Relaxed structures: I4/mcm Ni2B(110) on Fm-3m MgO(100)

3 cells of Ni2B(110) on 5 of MgO(100), with [001] along [001]; the film is strained by +0.2% and −0.2% in the plane and +0.2% along its normal. The learned potential PET-MAD placed the film on the substrate, for up to three pairs of terminations. DFT then relaxed up to 6 Å on each side of the interface, with the rest of the substrate held and the rest of the film rigid, and the same atoms of each slab alone.

The interface (24 B, 45 Mg, 48 Ni and 45 O atoms), relaxed in r2SCAN+rVV10:
162
Lattice="2.9591 2.9591 0 -8.8772 5.9181 0 0 0 44.8" pbc="T T F"
O -1.482 1.479 6.608
O 1.477 1.479 6.608
Mg -2.962 2.959 6.624
Mg -0.003 2.959 6.624
Mg 2.956 2.959 6.624
O -4.441 4.438 6.608
O -1.482 4.438 6.608
Mg -5.921 5.918 6.624
Mg -2.962 5.918 6.624
O -4.441 7.397 6.608
Mg -1.482 1.479 8.712
Mg 1.477 1.479 8.712
O -2.962 2.958 8.731
O -0.003 2.958 8.731
O 2.956 2.958 8.731
Mg -4.441 4.439 8.712
Mg -1.482 4.439 8.712
O -5.921 5.918 8.731
O -2.962 5.918 8.731
Mg -4.441 7.397 8.712
O -1.481 1.479 10.824
O 1.478 1.479 10.824
Mg -2.961 2.959 10.807
Mg -0.002 2.959 10.807
Mg 2.957 2.959 10.807
O -4.44 4.438 10.824
O -1.481 4.438 10.824
Mg -5.92 5.918 10.807
Mg -2.961 5.918 10.807
O -4.44 7.397 10.824
O 0 0 12.907
Mg -1.479 1.479 12.907
Mg 1.48 1.48 12.907
O -2.959 2.959 12.907
O 0 2.959 12.907
Mg -4.439 4.439 12.907
Mg -1.479 4.439 12.907
O -5.918 5.918 12.907
O -2.959 5.918 12.907
Mg -4.439 7.398 12.907
Mg 0 0 14.999
O -1.479 1.479 14.999
O 1.48 1.48 14.999
Mg -2.959 2.959 14.999
Mg 0 2.959 14.999
O -4.439 4.439 14.999
O -1.479 4.439 14.999
Mg -5.918 5.918 14.999
Mg -2.959 5.918 14.999
O -4.439 7.398 14.999
O 0 0 17.091
Mg -1.479 1.479 17.091
Mg 1.48 1.48 17.091
O -2.959 2.959 17.091
O 0 2.959 17.091
Mg -4.439 4.439 17.091
Mg -1.479 4.439 17.091
O -5.918 5.918 17.091
O -2.959 5.918 17.091
Mg -4.439 7.398 17.091
Mg 0.001 0 19.165
O -1.491 1.491 19.185
O 1.48 1.479 19.163
Mg -2.965 2.966 19.21
Mg -0.014 2.973 19.187
O -4.43 4.43 19.213
O -1.488 4.448 19.212
Mg -5.904 5.904 19.188
Mg -2.953 5.912 19.21
O -4.427 7.386 19.185
Mg 1.48 1.48 21.212
O -8.876 5.918 21.206
Mg -1.486 1.487 21.273
O -0.022 2.982 21.275
O -5.895 5.895 21.278
Mg -4.43 7.39 21.274
O -2.959 2.96 21.366
Mg -4.427 4.428 21.358
Mg -1.49 4.45 21.356
O -2.958 5.918 21.368
O 1.48 1.48 23.193
Mg 0 0 23.259
O -1.431 1.433 23.399
Mg 0.072 2.889 23.364
Mg -5.989 5.99 23.368
O -4.486 7.446 23.407
Mg -2.895 2.897 23.549
O -1.464 4.426 23.517
O -4.45 4.451 23.52
Mg -3.018 5.979 23.554
Ni -0.897 0.904 25.626
Ni -4.115 4.123 25.604
Ni -1.781 4.745 25.601
Ni -4.994 7.965 25.617
Ni -0.172 3.141 25.896
Ni -5.72 5.729 25.895
Ni -7.384 7.394 26.624
Ni -2.473 2.481 26.667
Ni -3.42 6.388 26.667
B -4.426 2.955 27.281
B -2.947 4.435 27.278
B -0.508 1.909 27.368
B 1.06 3.475 27.367
B -6.954 5.394 27.363
B -5.383 6.963 27.365
Ni -8.864 5.915 27.906
Ni -1.005 3.973 27.955
Ni -4.887 4.897 27.955
Ni -1.631 1.64 29.08
Ni 0.664 2.305 29.055
Ni -3.281 3.291 29.066
Ni -2.611 5.579 29.066
Ni -6.555 6.565 29.053
Ni -4.26 7.23 29.079
Ni -8.864 5.914 30.243
Ni -0.974 3.943 30.261
Ni -4.918 4.928 30.261
B -0.48 1.97 30.811
B -4.425 2.956 30.811
B 1 3.449 30.81
B -2.945 4.435 30.81
B -6.891 5.421 30.81
B -5.411 6.901 30.811
Ni -2.453 2.462 31.381
Ni -3.439 6.407 31.381
Ni -7.385 7.394 31.381
Ni -0.819 0.828 32.554
Ni -0.14 3.111 32.554
Ni -4.085 4.097 32.554
Ni -1.806 4.773 32.554
Ni -5.751 5.759 32.554
Ni -5.072 8.043 32.554
Ni -2.453 2.463 33.727
Ni -3.439 6.408 33.727
Ni -7.384 7.394 33.727
B -0.481 1.968 34.289
B -4.427 2.954 34.289
B 0.999 3.45 34.29
B -2.946 4.436 34.29
B -6.892 5.423 34.29
B -5.413 6.899 34.289
Ni -0.974 3.942 34.872
Ni -4.919 4.929 34.872
Ni -8.864 5.915 34.872
Ni -1.624 1.628 36.017
Ni 0.66 2.302 36.01
Ni -3.286 3.288 36.01
Ni -2.611 5.574 36.017
Ni -6.556 6.56 36.017
Ni -4.272 7.234 36.01
Ni -0.979 3.94 37.259
Ni -4.924 4.927 37.259
Ni -8.87 5.913 37.259
B 0.993 3.443 37.75
B -2.953 4.429 37.75
B -6.898 5.415 37.75
B -0.474 1.974 37.751
B -4.419 2.96 37.751
B -5.406 6.906 37.751
Ni -2.453 2.456 38.25
Ni -3.439 6.401 38.25
Ni -7.384 7.388 38.25

The strained slab of I4/mcm Ni2B(110) alone (24 B and 48 Ni atoms), relaxed in r2SCAN+rVV10:
72
Lattice="2.9591 2.9591 0 -8.8772 5.9181 0 0 0 25.6" pbc="T T F"
Ni -0.818 0.833 6.538
Ni -0.131 3.107 6.538
Ni -4.077 4.094 6.538
Ni -1.804 4.778 6.538
Ni -5.75 5.764 6.538
Ni -5.063 8.039 6.538
Ni -2.447 2.463 7.451
Ni -3.433 6.409 7.451
Ni -7.379 7.395 7.451
B 1.005 3.45 8.148
B -2.941 4.436 8.148
B -6.886 5.422 8.148
B -0.475 1.97 8.15
B -4.42 2.957 8.15
B -5.406 6.902 8.15
Ni -0.968 3.943 8.748
Ni -4.913 4.929 8.748
Ni -8.859 5.916 8.748
Ni -1.622 1.637 9.87
Ni 0.672 2.303 9.87
Ni -3.273 3.289 9.87
Ni -2.608 5.583 9.87
Ni -6.553 6.569 9.87
Ni -4.26 7.235 9.87
Ni -0.968 3.943 11.068
Ni -4.914 4.929 11.068
Ni -8.859 5.915 11.068
B -0.475 1.971 11.616
B -4.42 2.957 11.616
B 1.005 3.45 11.615
B -2.941 4.436 11.615
B -6.886 5.422 11.615
B -5.407 6.902 11.616
Ni -2.448 2.463 12.186
Ni -3.434 6.409 12.186
Ni -7.38 7.395 12.186
Ni -0.815 0.829 13.36
Ni -0.135 3.112 13.36
Ni -4.081 4.098 13.36
Ni -1.801 4.774 13.36
Ni -5.746 5.76 13.36
Ni -5.067 8.044 13.36
Ni -2.448 2.464 14.533
Ni -3.434 6.409 14.533
Ni -7.38 7.395 14.533
B -0.477 1.969 15.095
B -4.422 2.955 15.095
B 1.004 3.451 15.096
B -2.942 4.438 15.096
B -6.887 5.424 15.096
B -5.409 6.9 15.095
Ni -0.969 3.943 15.678
Ni -4.914 4.93 15.678
Ni -8.86 5.916 15.678
Ni -1.62 1.629 16.822
Ni 0.664 2.303 16.816
Ni -3.281 3.289 16.816
Ni -2.606 5.575 16.822
Ni -6.552 6.561 16.822
Ni -4.267 7.235 16.816
Ni -0.974 3.941 18.065
Ni -4.92 4.928 18.065
Ni -8.865 5.914 18.065
B -0.469 1.975 18.557
B -4.415 2.961 18.557
B 0.997 3.444 18.555
B -2.948 4.43 18.555
B -6.894 5.416 18.555
B -5.401 6.907 18.557
Ni -2.448 2.457 19.055
Ni -3.434 6.403 19.055
Ni -7.38 7.389 19.055

The interface (24 B, 45 Mg, 48 Ni and 45 O atoms), relaxed in r2SCAN+rVV10:
162
Lattice="2.9591 2.9591 0 -8.8772 5.9181 0 0 0 44.8" pbc="T T F"
O -1.482 1.479 6.596
O 1.477 1.479 6.596
Mg -2.962 2.959 6.612
Mg -0.003 2.959 6.612
Mg 2.956 2.959 6.612
O -4.441 4.438 6.596
O -1.482 4.438 6.596
Mg -5.921 5.918 6.612
Mg -2.962 5.918 6.612
O -4.441 7.397 6.596
Mg -1.482 1.479 8.7
Mg 1.477 1.479 8.7
O -2.962 2.958 8.719
O -0.003 2.958 8.719
O 2.956 2.958 8.719
Mg -4.441 4.439 8.7
Mg -1.482 4.439 8.7
O -5.921 5.918 8.719
O -2.962 5.918 8.719
Mg -4.441 7.397 8.7
O -1.481 1.479 10.812
O 1.478 1.479 10.812
Mg -2.961 2.959 10.794
Mg -0.002 2.959 10.794
Mg 2.957 2.959 10.794
O -4.44 4.438 10.812
O -1.481 4.438 10.812
Mg -5.92 5.918 10.794
Mg -2.961 5.918 10.794
O -4.44 7.397 10.812
O 0 0 12.895
Mg -1.479 1.479 12.895
Mg 1.48 1.48 12.895
O -2.959 2.959 12.895
O 0 2.959 12.895
Mg -4.439 4.439 12.895
Mg -1.479 4.439 12.895
O -5.918 5.918 12.895
O -2.959 5.918 12.895
Mg -4.439 7.398 12.895
Mg 0 0 14.987
O -1.479 1.479 14.987
O 1.48 1.48 14.987
Mg -2.959 2.959 14.987
Mg 0 2.959 14.987
O -4.439 4.439 14.987
O -1.479 4.439 14.987
Mg -5.918 5.918 14.987
Mg -2.959 5.918 14.987
O -4.439 7.398 14.987
O 0 0 17.079
Mg -1.479 1.479 17.079
Mg 1.48 1.48 17.079
O -2.959 2.959 17.079
O 0 2.959 17.079
Mg -4.439 4.439 17.079
Mg -1.479 4.439 17.079
O -5.918 5.918 17.079
O -2.959 5.918 17.079
Mg -4.439 7.398 17.079
O -1.464 1.464 19.172
Mg -2.959 2.959 19.158
Mg 0.009 2.95 19.176
O -1.479 4.439 19.153
O -4.454 4.454 19.172
Mg -5.925 5.924 19.192
Mg -2.968 5.927 19.176
O -7.389 7.389 19.199
O -4.447 7.406 19.199
Mg -5.912 8.871 19.192
O -2.959 2.959 21.195
Mg -1.479 4.439 21.218
Mg -1.47 1.47 21.267
Mg 1.477 1.482 21.326
O 0.021 2.938 21.255
Mg -4.449 4.448 21.266
O -2.98 5.939 21.255
Mg -4.437 7.395 21.326
O -5.942 5.941 21.369
O -5.895 8.854 21.37
Mg -2.959 2.96 23.237
O -1.502 1.503 23.295
O -4.417 4.416 23.295
O -1.479 4.439 23.251
Mg -0.074 3.034 23.387
Mg -2.885 5.844 23.386
Mg -0.058 0.057 23.525
Mg -5.861 5.859 23.524
O 1.44 1.518 23.588
O -4.4 7.357 23.589
Ni 1.074 1.873 25.608
Ni -4.041 6.987 25.609
Ni -2.96 2.94 25.861
B -0.915 2.475 26.262
B -5.008 3.402 26.262
B 0.469 3.859 26.258
B -3.418 4.991 26.259
B -7.387 5.911 26.322
B -5.924 7.372 26.325
Ni -0.503 0.491 26.765
Ni -1.479 4.419 26.78
Ni -5.403 5.389 26.764
Ni -2.116 2.098 27.984
Ni 0.18 2.766 27.973
Ni -3.801 3.788 27.981
Ni -3.139 6.081 27.977
Ni -7.066 7.05 27.991
Ni -4.77 7.717 27.982
Ni -0.488 0.473 29.144
Ni -1.479 4.423 29.133
Ni -5.429 5.414 29.143
B -0.992 2.445 29.715
B -4.924 3.443 29.715
B 0.499 3.935 29.716
B -3.458 4.909 29.716
B -7.398 5.901 29.728
B -5.916 7.383 29.727
Ni 0.983 1.961 30.293
Ni -2.959 2.943 30.294
Ni -3.941 6.885 30.292
Ni -1.326 1.309 31.459
Ni -0.646 3.592 31.459
Ni -4.592 4.578 31.459
Ni -2.312 5.254 31.459
Ni -6.257 6.241 31.459
Ni -5.578 8.524 31.459
Ni 0.987 1.957 32.632
Ni -2.959 2.944 32.632
Ni -3.945 6.889 32.632
B -0.986 2.45 33.202
B -4.931 3.437 33.202
B 0.494 3.93 33.203
B -3.452 4.917 33.203
B -7.397 5.903 33.203
B -5.918 7.382 33.202
Ni -0.493 0.477 33.773
Ni -1.48 4.423 33.773
Ni -5.425 5.409 33.773
Ni -2.128 2.117 34.946
Ni 0.159 2.788 34.947
Ni -3.787 3.774 34.947
Ni -3.115 6.062 34.946
Ni -7.06 7.049 34.946
Ni -4.773 7.719 34.947
Ni -0.492 0.479 36.078
Ni -1.478 4.425 36.078
Ni -5.423 5.411 36.078
B -0.985 2.452 36.682
B -4.931 3.439 36.682
B 0.495 3.931 36.682
B -3.45 4.917 36.682
B -7.396 5.903 36.682
B -5.917 7.384 36.682
Ni 0.99 1.957 37.348
Ni -2.956 2.943 37.348
Ni -3.942 6.888 37.348
Ni -1.321 1.309 38.282
Ni -0.646 3.593 38.282
Ni -4.591 4.579 38.282
Ni -2.308 5.254 38.282
Ni -6.253 6.24 38.282
Ni -5.578 8.525 38.282

The strained slab of I4/mcm Ni2B(110) alone (24 B and 48 Ni atoms), relaxed in r2SCAN+rVV10:
72
Lattice="2.9591 2.9591 0 -8.8772 5.9181 0 0 0 25.6" pbc="T T F"
Ni 1.009 1.928 6.518
Ni -2.937 2.915 6.518
Ni -3.923 6.86 6.518
B -0.948 2.511 7.055
B -4.893 3.498 7.055
B 0.427 3.887 7.05
B -3.519 4.873 7.05
B -7.464 5.86 7.05
B -5.879 7.443 7.055
Ni -0.532 0.511 7.532
Ni -1.518 4.457 7.532
Ni -5.464 5.442 7.532
Ni -2.13 2.108 8.746
Ni -3.116 6.053 8.746
Ni -7.062 7.04 8.746
Ni 0.162 2.778 8.784
Ni -3.783 3.764 8.785
Ni -4.77 7.71 8.784
Ni -0.494 0.473 9.908
Ni -1.48 4.419 9.908
Ni -5.425 5.406 9.908
B -0.997 2.443 10.495
B -4.943 3.43 10.495
B 0.495 3.936 10.496
B -3.45 4.922 10.496
B -7.396 5.908 10.496
B -5.929 7.375 10.495
Ni 0.982 1.956 11.072
Ni -2.963 2.943 11.072
Ni -3.949 6.889 11.072
Ni -1.329 1.307 12.236
Ni -0.649 3.59 12.236
Ni -4.595 4.576 12.236
Ni -2.315 5.252 12.236
Ni -6.261 6.238 12.236
Ni -5.581 8.522 12.236
Ni 0.983 1.955 13.409
Ni -2.962 2.942 13.409
Ni -3.948 6.887 13.409
B -0.989 2.448 13.979
B -4.935 3.434 13.979
B 0.49 3.928 13.98
B -3.455 4.915 13.98
B -7.401 5.901 13.98
B -5.921 7.38 13.979
Ni -0.496 0.475 14.55
Ni -1.483 4.421 14.55
Ni -5.428 5.407 14.55
Ni -2.132 2.115 15.723
Ni 0.156 2.785 15.724
Ni -3.79 3.772 15.724
Ni -3.118 6.06 15.723
Ni -7.063 7.046 15.723
Ni -4.776 7.717 15.724
Ni -0.495 0.477 16.855
Ni -1.481 4.423 16.855
Ni -5.427 5.409 16.855
B -0.988 2.45 17.459
B -4.934 3.436 17.459
B 0.492 3.928 17.459
B -3.454 4.915 17.459
B -7.399 5.901 17.459
B -5.92 7.382 17.459
Ni 0.986 1.955 18.125
Ni -2.959 2.941 18.125
Ni -3.945 6.886 18.125
Ni -1.325 1.307 19.059
Ni -0.649 3.591 19.059
Ni -4.595 4.577 19.059
Ni -2.311 5.252 19.059
Ni -6.256 6.238 19.059
Ni -5.581 8.523 19.059
